Relaxed crystal structures

HoPd5Si (P4/mmm), relaxed in r2SCAN:
{"group": "P4/mmm", "cell": {"a": 4.003, "c": 7.068}, "sites": [["Ho", "1a", 0, 0, 0], ["Pd", "1c", 0.5, 0.5, 0], ["Pd", "4i", 0, 0.5, 0.3002], ["Si", "1d", 0.5, 0.5, 0.5]]}

PrRuSi (P4/nmm), relaxed in r2SCAN:
{"group": "P4/nmm", "origin": 2, "cell": {"a": 4.222, "c": 7.052}, "sites": [["Pr", "2c", 0.25, 0.25, 0.3189], ["Ru", "2a", 0.75, 0.25, 0], ["Si", "2c", 0.25, 0.25, 0.833]]}

SmPtSi (I41md), relaxed in r2SCAN:
{"group": "I4_1md", "cell": {"a": 4.17, "c": 14.345}, "sites": [["Sm", "4a", 0, 0, 0], ["Pt", "4a", 0, 0, 0.4128], ["Si", "4a", 0, 0, 0.5806]]}

Tm2AlSi2 (Immm), relaxed in r2SCAN:
{"group": "Immm", "cell": {"a": 4.028, "b": 5.645, "c": 8.531}, "sites": [["Tm", "4i", 0, 0, 0.2895], ["Al", "2b", 0, 0.5, 0.5], ["Si", "4g", 0, 0.289, 0]]}

TmOs2Si2 (I4/mmm), relaxed in r2SCAN:
{"group": "I4/mmm", "cell": {"a": 4.149, "c": 9.514}, "sites": [["Tm", "2a", 0, 0, 0], ["Os", "4d", 0, 0.5, 0.25], ["Si", "4e", 0, 0, 0.3718]]}
